Relaxed point defects in CsZn3CdGa3Al2Se9Te3 (P1)

Each is one defect in a periodic cell, named by the atoms that it adds and removes. Nearby atoms may have rearranged, and its site needn't be the most stable one. Unless it was free, the lattice is the bulk crystal's, which may come from another functional.

One interstitial Zn atom (Al6Cd3Cs3Ga9Se27Te9Zn10, charge +1, atomic moments summing to 0.5 μB), relaxed in r2SCAN+rVV10:
67
Lattice="-5.4308 4.8465 7.7664 6.2613 -3.6694 7.821 8.8824 12.1461 -7.8346" pbc="T T T"
Ga 7.786 9.076 -4.335
Zn 6.098 14.01 -2.822
Se 8.75 10.29 -2.443
Se 5.326 11.9 -1.856
Al 10.521 8.921 -1.601
Se 4.587 5.28 -1.389
Se 9.55 6.973 -0.708
Ga 3.396 12.349 -0.523
Ga 6.235 3.894 -0.397
Cs 6.144 8.402 -0.153
Cd 2.659 5.673 0.363
Te 2.717 10.043 0.511
Te 11.659 10.024 0.526
Te 1.631 3.151 1.036
Te 7.778 11.58 0.992
Te 7.199 5.205 1.702
Te 4.333 13.608 1.681
Ga 3.615 2.139 2.322
Ga 0.789 10.529 2.303
Ga 9.72 10.485 2.303
Se 3.63 6.919 2.456
Se 12.53 6.92 2.48
Se -0.077 8.367 2.837
Se 8.833 8.342 2.858
Al 8.903 3.63 3.01
Al -0.023 3.654 3
Al 6.159 12.104 2.973
Se 2.729 0.017 3.119
Ga 5.231 5.44 3.419
Se -0.931 1.517 3.479
Se 8.015 1.511 3.534
Se 5.246 10.001 3.504
Zn 10.597 7.142 3.999
Zn 1.724 7.214 3.986
Se 4.411 3.316 4.247
Se 1.596 11.773 4.211
Se 10.533 11.782 4.184
Zn -1.785 8.847 4.53
Zn 7.122 8.807 4.555
Zn 0.806 0.344 4.724
Se 9.795 4.918 4.824
Se 0.889 4.966 4.788
Se 7.026 13.443 4.769
Zn 3.508 10.437 5.146
Zn 6.297 1.943 5.193
Se -2.831 6.689 5.343
Se 6.095 6.655 5.356
Se 2.683 8.259 5.971
Se 5.45 -0.224 6.076
Al 7.848 5.269 6.194
Al -1.035 5.379 6.154
Se 8.071 10.152 6.362
Se 1.898 1.655 6.456
Se -1.967 3.311 6.866
Se 6.89 3.318 7.107
Ga 3.528 0.22 7.44
Cs 3.532 4.794 7.643
Cs 9.655 13.292 7.554
Cd 6.147 10.505 8.143
Cd 0.024 1.932 8.287
Te 0.084 6.382 8.338
Te 5.134 8.005 8.819
Zn -2.373 3.032 9.31
Te 4.531 1.559 9.513
Se 1.022 3.274 10.323
Ga 2.591 1.742 11.249
Zn -0.87 3.497 11.883

One interstitial Ga atom (Al6Cd3Cs3Ga10Se27Te9Zn9, charge +3), loosely relaxed in r2SCAN+rVV10:
67
Lattice="-5.4308 4.8465 7.7664 6.2613 -3.6694 7.821 8.8824 12.1461 -7.8346" pbc="T T T"
Ga 7.991 9.046 -4.372
Zn 6.262 14.024 -2.683
Se 8.856 10.239 -2.43
Se 5.457 11.853 -1.829
Al 10.6 8.828 -1.608
Se 4.6 5.228 -1.218
Se 9.641 6.879 -0.686
Ga 3.586 12.363 -0.435
Cs 6.328 8.419 -0.181
Ga 2.935 5.436 0.493
Te 11.719 9.929 0.536
Te 2.862 9.98 0.543
Te 7.882 11.584 1.023
Te 1.733 3.193 1.077
Te 7.329 5.162 1.709
Te 4.533 13.632 1.688
Ga 9.785 10.441 2.33
Ga 0.985 10.648 2.277
Ga 3.629 1.929 2.422
Se 3.689 6.718 2.401
Se 12.647 6.833 2.473
Se 2.687 -0.197 2.865
Se 8.934 8.271 2.87
Al 9.035 3.576 3.027
Al 6.213 12.019 2.979
Al 0.012 3.522 3.068
Se 0.134 8.554 3.278
Ga 5.396 5.257 3.432
Se -0.861 1.408 3.502
Se 8.087 1.449 3.514
Se 5.344 9.872 3.504
Zn 10.759 7.159 4.006
Zn 1.914 7.071 4.141
Se 1.738 11.763 4.234
Se 4.464 3.206 4.307
Se 10.591 11.682 4.252
Zn 0.992 0.22 4.604
Zn 7.259 8.751 4.584
Zn -1.93 8.78 4.733
Se 0.863 4.914 4.803
Se 9.953 4.872 4.812
Se 7.111 13.333 4.778
Zn 6.252 1.679 5.069
Zn 3.649 10.406 5.14
Se 6.181 6.504 5.376
Se -2.83 6.589 5.382
Se 5.447 -0.391 6.009
Se 2.804 8.218 6.055
Al -1.071 5.214 6.232
Al 8.059 5.281 6.192
Se 1.94 1.598 6.386
Se 8.174 10.047 6.409
Se 7.416 3.02 6.996
Se -1.999 3.241 7.078
Ga 3.47 0.051 7.262
Cs 3.362 4.779 7.512
Ga 0.904 8.625 7.462
Cs 9.739 13.189 7.663
Cd 0.014 1.92 8.184
Cd 6.249 10.425 8.155
Te 0.074 6.327 8.364
Te 5.22 7.874 8.81
Cd 6.098 3.291 9.183
Te 4.382 1.234 9.567
Se 0.979 3.223 10.267
Ga 2.42 1.699 11.338
Zn -0.977 3.399 11.763

One interstitial Ga atom (Al6Cd3Cs3Ga10Se27Te9Zn9, charge +1), relaxed in r2SCAN+rVV10:
67
Lattice="-5.4308 4.8465 7.7664 6.2613 -3.6694 7.821 8.8824 12.1461 -7.8346" pbc="T T T"
Ga 7.917 12.065 -5.881
Ga 7.954 8.93 -4.281
Zn 6.083 14.079 -2.465
Se 8.834 10.238 -2.399
Se 5.317 11.887 -1.738
Al 10.597 8.822 -1.609
Se 4.585 5.243 -1.327
Se 9.597 6.913 -0.671
Ga 3.411 12.378 -0.365
Ga 6.231 3.843 -0.344
Cs 6.154 8.366 -0.119
Cd 2.616 5.557 0.407
Te 11.757 9.915 0.547
Te 2.73 10.026 0.564
Te 7.814 11.582 0.98
Te 1.595 3.013 1.066
Te 7.204 5.173 1.741
Te 4.417 13.74 1.671
Ga 9.741 10.393 2.246
Ga 3.581 1.969 2.371
Ga 0.826 10.478 2.358
Se 3.61 6.843 2.477
Se 12.406 6.649 2.714
Se 2.682 -0.185 2.913
Se -0.04 8.319 2.869
Se 8.837 8.284 2.888
Al 6.123 12.072 2.915
Al 0.029 3.615 3.05
Al 8.908 3.605 3.051
Ga 5.214 5.37 3.44
Se 5.26 9.961 3.508
Se 8.043 1.474 3.558
Se -0.847 1.574 3.942
Zn 1.739 7.155 4.047
Se 10.677 11.671 4.038
Zn 10.486 7.135 4.213
Se 4.381 3.244 4.256
Se 1.643 11.697 4.282
Zn -1.725 8.854 4.546
Zn 7.137 8.793 4.597
Zn 1.128 0.212 4.729
Se 7.034 13.384 4.694
Se 0.935 4.89 4.85
Se 9.766 4.863 4.91
Zn 6.301 1.94 5.183
Se -2.697 6.632 5.234
Zn 3.547 10.35 5.188
Se 6.09 6.617 5.37
Se 5.464 -0.256 5.975
Se 2.692 8.201 6.034
Al -1.019 5.244 6.209
Al 7.821 5.238 6.267
Se 8.12 10.151 6.386
Se 1.999 1.56 6.528
Se 6.879 3.265 7.143
Se -2.037 3.342 7.189
Ga 3.648 0.145 7.466
Cs 3.536 4.765 7.684
Cd 6.202 10.45 8.137
Cd -0.008 1.945 8.204
Te 0.081 6.343 8.358
Te 5.169 7.973 8.887
Te 4.624 1.5 9.51
Se 0.988 3.191 10.29
Ga 2.629 1.702 11.159
Zn -0.953 3.498 11.794
Cs 0.999 1.26 14.55

One interstitial Ga atom (Al6Cd3Cs3Ga10Se27Te9Zn9, charge +2, atomic moments summing to 0.6 μB), relaxed in r2SCAN+rVV10:
67
Lattice="-5.4308 4.8465 7.7664 6.2613 -3.6694 7.821 8.8824 12.1461 -7.8346" pbc="T T T"
Ga 7.298 12.347 -5.806
Ga 8.025 8.932 -4.292
Zn 6.065 14.061 -2.479
Se 8.864 10.222 -2.391
Se 5.33 11.864 -1.759
Al 10.619 8.773 -1.629
Se 4.6 5.247 -1.351
Se 9.597 6.906 -0.663
Ga 6.236 3.848 -0.358
Ga 3.418 12.336 -0.361
Cs 6.151 8.349 -0.105
Cd 2.648 5.586 0.389
Te 2.731 10.002 0.569
Te 11.648 10.034 0.558
Te 7.803 11.587 0.977
Te 1.625 3.035 1.054
Te 7.214 5.17 1.734
Te 4.442 13.741 1.654
Ga 3.602 1.973 2.37
Ga 9.654 10.447 2.36
Ga 0.83 10.47 2.362
Se 3.629 6.839 2.481
Se 12.415 6.626 2.668
Se 2.7 -0.202 2.864
Se -0.035 8.314 2.876
Se 8.821 8.285 2.865
Al 6.142 12.087 2.937
Al 8.905 3.601 3.045
Al 0.06 3.661 3.008
Ga 5.225 5.353 3.433
Se 8.058 1.46 3.54
Se 5.249 9.984 3.508
Se -0.823 1.563 3.902
Zn 1.758 7.163 4.041
Se 10.66 11.715 4.11
Zn 10.438 7.147 4.219
Se 4.397 3.227 4.26
Se 1.64 11.734 4.269
Zn -1.732 8.833 4.551
Zn 7.108 8.775 4.583
Zn 1.188 0.13 4.701
Se 7.093 13.374 4.728
Se 0.947 4.885 4.84
Se 9.777 4.868 4.897
Zn 6.325 1.914 5.166
Zn 3.522 10.353 5.181
Se -2.728 6.623 5.289
Se 6.095 6.61 5.364
Se 5.505 -0.304 5.975
Se 2.703 8.201 6.031
Al -1.005 5.246 6.198
Al 7.823 5.229 6.26
Se 8.148 10.116 6.366
Se 1.998 1.543 6.479
Se 6.888 3.247 7.126
Se -1.97 3.295 7.146
Ga 3.716 0.227 7.432
Cs 3.546 4.78 7.665
Cd 6.192 10.385 8.052
Cd 0.043 1.927 8.217
Te 0.089 6.345 8.346
Te 5.173 7.956 8.889
Te 4.612 1.526 9.526
Se 1.003 3.208 10.28
Ga 2.62 1.734 11.201
Zn -0.939 3.493 11.781
Cs 1.086 1.143 14.854

One interstitial Al atom (Al7Cd3Cs3Ga9Se27Te9Zn9, charge +3), loosely relaxed in r2SCAN+rVV10:
67
Lattice="-5.4308 4.8465 7.7664 6.2613 -3.6694 7.821 8.8824 12.1461 -7.8346" pbc="T T T"
Ga 7.876 8.952 -4.392
Zn 6.136 14.028 -2.623
Se 8.742 10.154 -2.409
Se 5.371 11.866 -1.801
Al 10.536 8.826 -1.57
Se 4.596 5.258 -1.407
Se 9.586 6.877 -0.685
Ga 6.246 3.889 -0.415
Ga 3.485 12.36 -0.41
Cs 6.19 8.396 -0.164
Cd 2.681 5.631 0.331
Te 2.76 10.019 0.538
Te 11.673 9.834 0.633
Te 1.538 3.129 0.96
Te 7.859 11.598 1.012
Te 7.235 5.161 1.71
Te 4.468 13.68 1.707
Ga 3.595 2.07 2.039
Ga 0.828 10.467 2.316
Se 3.568 6.902 2.449
Ga 9.722 10.441 2.397
Se 12.59 6.84 2.528
Se -0.06 8.293 2.817
Se 8.855 8.29 2.892
Al -0.005 3.598 3.037
Al 8.987 3.602 3.012
Al 6.144 12.045 2.955
Se 2.724 -0.038 3.102
Ga 5.337 5.698 3.375
Se 8.106 1.443 3.465
Se -0.986 1.508 3.543
Se 5.281 9.934 3.499
Se 4.483 3.209 4.043
Zn 10.663 7.137 4.038
Zn 1.691 7.178 4.042
Se 1.631 11.701 4.22
Se 10.552 11.748 4.245
Zn -1.722 8.771 4.53
Zn 7.184 8.828 4.598
Zn 0.626 0.17 4.699
Se 0.917 4.875 4.815
Se 9.82 4.893 4.836
Se 7.055 13.321 4.808
Al 3.537 1.227 4.975
Zn 6.575 2.071 5.128
Zn 3.545 10.38 5.138
Se -2.82 6.642 5.344
Se 6.107 6.665 5.413
Se 5.255 -0.106 5.987
Se 2.702 8.206 5.992
Al -1.053 5.251 6.143
Al 7.902 5.282 6.214
Se 8.134 10.113 6.417
Se 1.816 1.428 6.583
Se -2.096 3.348 7.076
Se 6.888 3.319 7.111
Cs 3.571 4.786 7.629
Cs 9.666 13.172 7.645
Ga 3.484 0.034 7.766
Cd 6.209 10.459 8.179
Te 0.123 6.336 8.251
Cd -0.33 2.083 8.464
Te 5.183 7.956 8.821
Te 4.54 1.554 9.575
Se 1.004 3.275 10.33
Ga 2.549 1.691 11.292
Zn -0.909 3.248 11.798

One interstitial Al atom (Al7Cd3Cs3Ga9Se27Te9Zn9, charge +2, atomic moments summing to 0.6 μB), relaxed in r2SCAN+rVV10:
67
Lattice="-5.4308 4.8465 7.7664 6.2613 -3.6694 7.821 8.8824 12.1461 -7.8346" pbc="T T T"
Ga 7.88 8.943 -4.393
Zn 6.154 14.037 -2.649
Se 8.719 10.152 -2.412
Se 5.373 11.878 -1.809
Al 10.517 8.827 -1.569
Se 4.645 5.214 -1.376
Se 9.579 6.869 -0.685
Ga 3.497 12.373 -0.407
Cs 6.193 8.367 -0.133
Cd 2.714 5.541 0.363
Te 11.668 9.85 0.617
Te 2.796 10.038 0.555
Te 1.326 3.139 0.802
Te 7.859 11.609 1.018
Te 7.238 5.117 1.717
Te 4.485 13.691 1.711
Ga 3.594 2.337 1.989
Ga 0.84 10.447 2.315
Se 3.614 6.857 2.45
Ga 9.732 10.448 2.39
Se 12.586 6.822 2.519
Se -0.044 8.283 2.839
Al -0.05 3.602 2.949
Se 8.863 8.292 2.882
Al 8.979 3.586 3.037
Al 6.153 12.048 2.964
Se 2.69 0.043 3.054
Ga 5.329 5.587 3.412
Se -0.995 1.501 3.514
Se 5.298 9.933 3.497
Se 8.086 1.451 3.55
Zn 1.726 7.128 4.021
Zn 10.664 7.135 4.038
Se 1.635 11.692 4.217
Se 10.539 11.747 4.249
Se 4.543 3.315 4.339
Zn 0.66 0.141 4.621
Zn -1.713 8.771 4.55
Zn 7.195 8.806 4.597
Se 0.919 4.832 4.744
Se 9.847 4.891 4.843
Se 7.04 13.333 4.817
Al 3.499 1.278 4.924
Zn 3.552 10.372 5.131
Zn 6.574 2.127 5.24
Se -2.798 6.631 5.347
Se 6.156 6.654 5.403
Se 5.198 -0.069 5.964
Se 2.745 8.192 5.957
Al -1.015 5.236 6.121
Al 7.941 5.284 6.241
Se 8.128 10.107 6.42
Se 1.763 1.425 6.55
Se -2.093 3.342 7.052
Se 6.987 3.351 7.224
Ga 0.858 8.641 7.345
Cs 3.589 4.78 7.619
Cs 9.67 13.152 7.648
Ga 3.446 0.067 7.728
Te 0.183 6.261 8.209
Cd 6.193 10.432 8.177
Cd -0.308 2.104 8.444
Te 5.176 7.93 8.84
Te 4.46 1.579 9.568
Se 0.948 3.284 10.37
Ga 2.511 1.71 11.305
Zn -1.021 3.302 11.779

Se in place of one Cs atom (Al6Cd3Cs2Ga9Se28Te9Zn9, charge +1), loosely relaxed in r2SCAN+rVV10:
66
Lattice="-5.4308 4.8465 7.7664 6.2613 -3.6694 7.821 8.8824 12.1461 -7.8346" pbc="T T T"
Ga 7.952 8.972 -4.374
Zn 6.226 14.036 -2.675
Se 8.768 10.251 -2.465
Se 5.375 11.846 -1.827
Al 10.557 8.94 -1.601
Se 4.544 5.291 -1.342
Se 9.576 6.961 -0.678
Ga 3.516 12.337 -0.408
Ga 6.02 3.835 -0.22
Cs 6.207 8.416 -0.148
Cd 2.585 5.664 0.415
Te 2.765 9.979 0.527
Te 11.708 10.001 0.532
Te 7.866 11.624 1.013
Te 1.648 3.117 1.067
Te 4.472 13.666 1.673
Te 7.149 5.18 1.76
Ga 9.792 10.484 2.322
Ga 3.545 1.965 2.412
Ga 0.933 10.305 2.356
Se 12.527 6.711 2.521
Se 3.628 6.858 2.543
Se 8.917 8.298 2.811
Se 2.661 -0.198 2.907
Al -0.093 3.576 2.968
Se -0.053 8.262 2.986
Al 6.217 12.097 2.965
Al 8.808 3.617 3.13
Se -0.935 1.432 3.511
Ga 5.184 5.333 3.526
Se 5.333 9.952 3.484
Se 8.031 1.45 3.558
Zn 1.689 6.889 3.986
Zn 10.618 7.116 4.057
Se 1.651 11.674 4.218
Se 10.607 11.734 4.209
Se 4.36 3.218 4.308
Zn 7.225 8.707 4.517
Zn 0.966 0.298 4.615
Zn -1.829 8.764 4.639
Se 0.854 4.768 4.846
Se 7.055 13.389 4.794
Se 9.768 4.894 4.893
Zn 3.7 10.545 5.105
Zn 6.267 1.881 5.228
Se -2.834 6.587 5.346
Se 6.12 6.649 5.376
Se 5.435 -0.298 6.028
Se 2.575 8.238 6.074
Al -1.098 5.193 6.194
Al 7.806 5.217 6.256
Se 8.199 10.063 6.312
Se 1.932 1.615 6.405
Se -2.049 3.236 7.098
Se 6.824 3.288 7.149
Ga 3.554 0.226 7.418
Cs 9.754 13.26 7.607
Se 3.375 6.789 7.824
Cd 6.329 10.682 7.962
Cd 0.043 1.998 8.176
Te 0.037 6.271 8.356
Te 5.247 8.153 8.998
Te 4.524 1.568 9.496
Se 0.945 3.221 10.302
Ga 2.548 1.713 11.202
Zn -0.963 3.492 11.814

Se in place of one Cs atom (Al6Cd3Cs2Ga9Se28Te9Zn9, charge -1), loosely relaxed in r2SCAN+rVV10:
66
Lattice="-5.4308 4.8465 7.7664 6.2613 -3.6694 7.821 8.8824 12.1461 -7.8346" pbc="T T T"
Ga 7.885 9.014 -4.423
Zn 6.228 14.049 -2.667
Se 8.768 10.29 -2.518
Se 5.34 11.862 -1.856
Al 10.519 8.934 -1.615
Se 4.634 5.219 -1.343
Se 9.554 6.964 -0.729
Ga 3.472 12.337 -0.423
Cs 6.168 8.393 -0.109
Cd 2.659 5.648 0.353
Te 2.711 10.021 0.547
Te 11.67 10.034 0.518
Te 7.85 11.654 1.02
Te 1.644 3.141 1.075
Te 4.447 13.696 1.647
Te 7.195 5.141 1.756
Ga 3.622 2.01 2.34
Ga 9.773 10.491 2.322
Se 12.448 6.709 2.423
Ga 0.827 10.4 2.4
Se 3.641 6.865 2.482
Se 8.883 8.325 2.811
Se 2.683 -0.143 2.897
Se -0.034 8.266 2.948
Al -0.062 3.653 2.993
Al 6.174 12.123 2.964
Al 8.799 3.545 3.142
Se -0.925 1.495 3.511
Ga 5.197 5.367 3.476
Se 5.283 10.015 3.495
Se 7.962 1.439 3.696
Zn 10.591 7.096 4.024
Zn 1.77 7.141 4.08
Se 10.608 11.744 4.206
Se 1.61 11.779 4.223
Se 4.344 3.263 4.285
Zn 7.169 8.745 4.5
Zn 0.983 0.344 4.6
Zn -1.781 8.778 4.595
Se 0.881 4.881 4.823
Se 7.031 13.428 4.78
Se 9.745 4.886 4.888
Zn 3.493 10.43 5.108
Zn 6.231 1.948 5.296
Se 6.122 6.673 5.331
Se -2.82 6.605 5.385
Se 2.747 8.297 5.981
Se 5.398 -0.267 6.061
Al -1.037 5.24 6.218
Al 7.781 5.248 6.264
Se 8.12 10.067 6.344
Se 1.913 1.665 6.415
Se -2.039 3.274 7.089
Se 6.858 3.305 7.205
Ga 3.519 0.263 7.439
Ga 0.851 8.643 7.399
Cs 9.717 13.278 7.612
Cd 6.124 10.404 7.979
Cd 0.032 2.035 8.201
Se 3.997 5.764 8.151
Te 0.135 6.298 8.357
Te 5.07 7.824 8.935
Te 4.508 1.6 9.501
Se 0.95 3.231 10.339
Ga 2.569 1.744 11.249
Zn -0.972 3.533 11.83

Se in place of one Cs atom (Al6Cd3Cs2Ga9Se28Te9Zn9, charge -3), loosely relaxed in r2SCAN+rVV10:
66
Lattice="-5.4308 4.8465 7.7664 6.2613 -3.6694 7.821 8.8824 12.1461 -7.8346" pbc="T T T"
Ga 7.872 9.045 -4.387
Zn 6.242 14.088 -2.645
Se 8.728 10.266 -2.46
Se 5.337 11.905 -1.82
Al 10.49 8.918 -1.571
Se 4.703 5.109 -1.249
Se 9.568 6.943 -0.685
Ga 3.452 12.354 -0.404
Cs 6.195 8.352 -0.081
Cd 2.664 5.559 0.404
Te 11.646 10.07 0.528
Te 2.743 10.018 0.551
Te 1.529 3.138 1.032
Te 7.843 11.689 1.056
Te 4.434 13.702 1.664
Te 7.185 5.079 1.803
Ga 3.88 2.017 2.013
Ga 0.759 10.441 2.322
Ga 9.763 10.52 2.359
Se 3.692 6.839 2.493
Se 12.523 6.849 2.463
Se 2.612 -0.108 2.83
Al -0.184 3.678 2.854
Se -0.012 8.284 2.942
Se 8.871 8.356 2.888
Al 6.16 12.141 2.996
Al 8.914 3.526 3.061
Se -1.001 1.511 3.477
Se 5.287 10.025 3.529
Ga 5.173 5.28 3.552
Se 8.043 1.455 3.737
Zn 10.638 7.129 4.038
Zn 4.291 -1.254 4.068
Zn 1.801 7.087 4.074
Se 1.597 11.781 4.174
Se 4.285 3.223 4.299
Se 10.592 11.761 4.25
Zn 0.935 0.313 4.501
Se 0.877 4.82 4.637
Zn -1.724 8.769 4.64
Zn 7.155 8.77 4.601
Se 9.827 4.889 4.845
Se 6.998 13.434 4.82
Zn 3.471 10.453 5.134
Zn 6.179 1.987 5.247
Se -2.706 6.58 5.421
Se 6.151 6.632 5.378
Se 2.807 8.297 5.939
Se 5.342 -0.246 6.028
Al -0.862 5.212 6.217
Al 7.868 5.23 6.234
Se 1.817 1.613 6.335
Se 8.065 10.1 6.45
Se -1.989 3.301 7.102
Se 6.929 3.307 7.177
Ga 3.466 0.31 7.395
Se 3.021 4.964 7.402
Ga 0.924 8.467 7.453
Cd 0.091 2.088 8.231
Te 0.818 5.934 8.216
Cd 6.073 10.309 8.215
Te 5.057 7.794 8.807
Te 4.4 1.686 9.449
Se 0.865 3.207 10.463
Ga 2.566 1.77 11.295
Cs 0.853 1.154 15.46

Se in place of one Cs atom (Al6Cd3Cs2Ga9Se28Te9Zn9, charge -2, atomic moments summing to 0.6 μB), relaxed in r2SCAN+rVV10:
66
Lattice="-5.4308 4.8465 7.7664 6.2613 -3.6694 7.821 8.8824 12.1461 -7.8346" pbc="T T T"
Ga 7.879 9.037 -4.396
Zn 6.255 14.051 -2.681
Se 8.757 10.266 -2.474
Se 5.345 11.892 -1.83
Al 10.503 8.901 -1.574
Se 4.672 5.17 -1.321
Se 9.57 6.93 -0.689
Ga 3.46 12.357 -0.417
Cs 6.202 8.39 -0.096
Cd 2.687 5.602 0.38
Te 2.753 10.014 0.538
Te 11.659 10.035 0.532
Te 1.644 3.109 1.023
Te 7.865 11.712 1.041
Te 4.447 13.697 1.664
Te 7.199 5.106 1.769
Ga 3.717 2.014 2.317
Ga 0.781 10.46 2.316
Ga 9.758 10.507 2.345
Se 3.681 6.846 2.49
Se 12.532 6.844 2.463
Se 2.684 -0.148 2.878
Al -0.117 3.646 2.865
Se -0.024 8.3 2.909
Se 8.869 8.347 2.882
Al 8.916 3.524 3.041
Al 6.171 12.126 2.982
Se -0.946 1.488 3.46
Ga 5.209 5.317 3.507
Se 5.287 10.013 3.52
Se 8.016 1.453 3.683
Zn 1.767 7.109 4.045
Zn 10.64 7.126 4.03
Se 10.617 11.748 4.227
Se 1.606 11.777 4.182
Se 4.331 3.261 4.364
Zn 0.952 0.296 4.54
Zn -1.748 8.767 4.59
Zn 7.155 8.771 4.594
Se 0.888 4.828 4.662
Se 9.819 4.881 4.829
Se 7.013 13.408 4.82
Zn 3.481 10.438 5.131
Zn 6.247 1.956 5.275
Se -2.735 6.582 5.383
Se 6.142 6.621 5.369
Se 2.78 8.271 5.94
Se 5.395 -0.255 6.073
Al -0.931 5.192 6.155
Al 7.873 5.228 6.227
Se 1.876 1.609 6.337
Se 8.074 10.099 6.435
Se -1.987 3.275 7.068
Se 6.921 3.309 7.191
Ga 3.482 0.261 7.41
Ga 0.905 8.585 7.396
Cs 9.734 13.283 7.601
Se 2.688 5.004 7.655
Cd 0.125 2.116 8.202
Cd 6.09 10.317 8.207
Te 0.439 6.134 8.277
Te 5.073 7.801 8.803
Te 4.458 1.634 9.445
Se 0.896 3.207 10.444
Ga 2.579 1.748 11.261
Zn -1.039 3.521 11.886

Se in place of one Cd atom (Al6Cd2Cs3Ga9Se28Te9Zn9, charge +2), relaxed in r2SCAN+rVV10:
66
Lattice="-5.4308 4.8465 7.7664 6.2613 -3.6694 7.821 8.8824 12.1461 -7.8346" pbc="T T T"
Ga 7.884 9.042 -4.361
Zn 6.212 14.052 -2.7
Se 8.789 10.287 -2.456
Se 5.369 11.893 -1.825
Al 10.538 8.906 -1.597
Se 4.584 5.214 -1.315
Se 9.581 6.944 -0.691
Ga 3.486 12.371 -0.42
Ga 6.295 3.796 -0.303
Cs 6.232 8.477 -0.19
Se 2.711 5.619 0.443
Te 2.74 10.005 0.532
Te 11.674 9.981 0.551
Te 7.822 11.625 1.033
Te 1.685 3.19 1.11
Te 7.243 5.21 1.707
Te 4.435 13.667 1.697
Ga 0.821 10.535 2.313
Ga 9.741 10.47 2.33
Ga 3.648 1.954 2.437
Se 3.625 6.796 2.498
Se 12.578 6.882 2.503
Se 2.645 -0.149 2.864
Se 8.861 8.31 2.877
Se -0.1 8.38 2.866
Al 8.949 3.607 3.033
Al 6.141 12.068 2.972
Al -0.107 3.685 3.067
Se -0.875 1.508 3.479
Se 8.027 1.487 3.54
Ga 5.329 5.287 3.463
Se 5.262 9.926 3.515
Zn 10.668 7.172 4.022
Zn 1.588 7.168 4.062
Se 1.62 11.745 4.232
Se 10.579 11.734 4.213
Se 4.396 3.246 4.319
Zn -1.853 8.74 4.538
Zn 0.965 0.293 4.619
Zn 7.181 8.796 4.583
Se 9.819 4.907 4.839
Se 7.033 13.383 4.773
Se 0.86 4.929 4.856
Zn 6.271 1.788 5.172
Zn 3.552 10.447 5.152
Se -2.865 6.623 5.361
Se 6.08 6.59 5.371
Se 2.672 8.245 5.949
Se 5.395 -0.321 6.027
Al -1.117 5.244 6.214
Al 7.896 5.263 6.212
Se 1.921 1.618 6.423
Se 8.106 10.093 6.406
Se 6.897 3.241 7.086
Se -2.049 3.269 7.07
Ga 3.505 0.168 7.433
Cs 9.679 13.219 7.591
Cs 3.49 4.756 7.716
Cd -0.017 1.969 8.183
Cd 6.19 10.499 8.167
Te 0.053 6.338 8.356
Te 5.148 7.982 8.827
Te 4.499 1.541 9.511
Se 0.935 3.225 10.292
Ga 2.509 1.709 11.236
Zn -1.002 3.453 11.798

Se in place of one Cd atom (Al6Cd2Cs3Ga9Se28Te9Zn9, charge +1, atomic moments summing to 0.6 μB), relaxed in r2SCAN+rVV10:
66
Lattice="-5.4308 4.8465 7.7664 6.2613 -3.6694 7.821 8.8824 12.1461 -7.8346" pbc="T T T"
Ga 7.891 9.038 -4.368
Zn 6.203 14.054 -2.683
Se 8.784 10.277 -2.45
Se 5.362 11.89 -1.827
Al 10.538 8.9 -1.598
Se 4.627 5.237 -1.434
Se 9.575 6.938 -0.699
Ga 3.475 12.356 -0.421
Cs 6.217 8.461 -0.19
Te 2.745 10.006 0.534
Te 11.668 10.006 0.54
Se 3.042 5.391 0.641
Te 7.82 11.625 1.028
Te 1.622 3.137 1.103
Te 7.209 5.2 1.705
Te 4.434 13.667 1.683
Ga 0.822 10.513 2.303
Ga 9.741 10.474 2.329
Ga 3.586 1.952 2.407
Se 12.569 6.873 2.506
Se 3.636 6.861 2.57
Se -0.102 8.362 2.846
Se 2.655 -0.181 2.894
Se 8.862 8.316 2.869
Al 8.925 3.605 3.024
Al 6.147 12.084 2.975
Al -0.105 3.667 3.055
Se -0.901 1.504 3.509
Se 7.996 1.49 3.523
Ga 5.303 5.333 3.49
Se 5.276 9.948 3.514
Zn 10.649 7.154 4.028
Zn 1.593 7.181 4.067
Se 1.635 11.743 4.212
Se 10.575 11.739 4.212
Se 4.38 3.251 4.273
Zn -1.865 8.758 4.507
Zn 0.959 0.289 4.615
Zn 7.182 8.792 4.585
Se 0.846 4.932 4.843
Se 9.797 4.905 4.83
Se 7.041 13.387 4.781
Zn 3.543 10.416 5.149
Zn 6.287 1.873 5.212
Se -2.868 6.626 5.345
Se 6.122 6.618 5.38
Se 5.409 -0.289 6.032
Se 2.695 8.22 5.966
Al 7.864 5.211 6.231
Al -1.118 5.257 6.212
Se 1.906 1.617 6.424
Se 8.109 10.1 6.41
Se -2.059 3.283 7.077
Se 6.878 3.259 7.105
Ga 3.521 0.196 7.428
Ga 0.836 8.677 7.403
Cs 9.676 13.223 7.595
Cs 3.499 4.766 7.666
Cd -0.027 1.98 8.183
Cd 6.181 10.488 8.164
Te 0.037 6.364 8.339
Te 5.147 7.977 8.83
Te 4.498 1.55 9.517
Se 0.927 3.226 10.29
Ga 2.509 1.714 11.228
Zn -0.988 3.473 11.828
